Relaxed crystal structures

BeZnGe2As4 (I-42m), relaxed in r2SCAN:
{"group": "I-42m", "cell": {"a": 5.536, "c": 10.987}, "sites": [["Be", "2a", 0, 0, 0], ["Zn", "2b", 0, 0, 0.5], ["Ge", "4d", 0, 0.5, 0.25], ["As", "8i", 0.2367, 0.2367, 0.1157]]}
